Relaxed point defects in ZnCdSeS (Pna21)

Each is one defect in a periodic cell, named by the atoms that it adds and removes. Nearby atoms may have rearranged, and its site needn't be the most stable one. Unless it was free, the lattice is the bulk crystal's, which may come from another functional.

One Zn vacancy (Cd24S24Se24Zn23, charge -2), relaxed in r2SCAN+rVV10:
95
Lattice="-6.9329 -8.1485 -6.6659 -6.9329 8.1485 -6.6659 13.8657 0 -6.6659" pbc="T T T"
Se 0.458 0.893 -17.619
Zn 2.837 -2.966 -16.685
Zn -0.621 -1.115 -16.602
Cd -4.017 0.962 -16.584
Cd 2.852 0.973 -16.483
Se 2.987 -3.152 -14.26
Se -7.427 -0.909 -14.288
Se -0.362 -0.765 -14.258
Se 2.97 4.972 -14.265
S -4.113 1.133 -14.055
S 2.75 1.162 -14.02
S -0.651 2.848 -14.027
Zn 4.05 -5.154 -13.377
Zn -6.328 1.09 -13.384
Zn 4.044 2.909 -13.417
Zn -2.823 3.004 -13.433
Cd 0.492 -3.017 -13.333
Cd -9.849 -0.96 -13.252
Cd -2.762 -0.943 -13.325
Cd 3.964 -0.869 -13.288
Cd 0.495 4.906 -13.291
Se 0.449 0.876 -11.139
Se -3 -4.99 -10.965
Se 3.932 3.145 -10.952
Se -2.991 3.172 -10.966
Se 0.474 -7.258 -10.937
Se 3.949 -4.989 -10.949
Se -6.475 0.897 -10.945
Se 7.39 0.89 -10.948
Se -9.956 3.154 -10.95
S 0.612 -2.942 -10.758
S -2.828 -1.141 -10.755
S 7.542 -2.969 -10.723
S -6.312 -2.947 -10.748
S -9.79 -1.118 -10.724
S 4.091 -1.132 -10.738
S 0.617 5.169 -10.736
S 7.556 5.195 -10.732
S 4.097 7.008 -10.734
Zn -4.076 -2.973 -10.078
Zn 2.84 -2.982 -10.091
Zn -0.564 -1.008 -10.081
Zn -4.073 5.149 -10.073
Zn 2.85 5.148 -10.074
Zn -0.605 7.016 -10.065
Cd -0.558 -5.032 -9.957
Zn 9.76 -2.995 -10.025
Zn -7.567 -1.106 -10.039
Zn 6.297 -1.118 -10.034
Cd 2.76 0.946 -9.996
Cd -4.017 0.962 -9.976
Cd -0.518 2.977 -9.993
Cd -7.513 -5.042 -9.939
Cd 9.814 0.968 -9.935
Cd -7.531 3.097 -9.934
Cd 6.342 3.101 -9.929
Cd 6.357 -5.078 -9.823
Se -3.967 -3.178 -7.628
Se 2.946 -3.158 -7.64
Se -7.425 -0.924 -7.607
Se -0.5 -0.904 -7.612
Se 6.479 -0.937 -7.601
Se -3.944 4.987 -7.625
Se 3.002 5.002 -7.621
S -4.12 -7.021 -7.415
S -7.584 -5.213 -7.409
S -0.656 -5.218 -7.409
S -4.117 1.13 -7.419
S 2.814 1.128 -7.426
S 9.754 1.132 -7.4
S -0.647 2.944 -7.417
S 6.296 2.936 -7.392
S -7.56 2.954 -7.4
Zn 4.057 2.974 -6.751
Zn -6.345 -7.057 -6.693
Zn -2.88 -5.174 -6.712
Cd 4.028 -0.972 -6.65
Zn -6.349 1.087 -6.724
Zn 0.595 1.099 -6.728
Zn 7.522 1.083 -6.711
Zn -2.868 2.972 -6.727
Cd -6.393 -3.119 -6.581
Cd 0.537 -3.108 -6.611
Cd -2.926 -0.973 -6.609
Cd 10.938 -0.982 -6.595
Cd 0.572 5.036 -6.63
Cd -6.373 5.051 -6.594
Se 0.463 0.901 -4.282
Se -3.01 3.173 -4.286
S 0.62 -2.952 -4.069
S -2.858 -1.14 -4.068
S 4.095 -1.139 -4.096
Zn -0.627 -1.106 -3.391
Cd 2.901 0.955 -3.284
Se -0.494 -0.907 -0.958
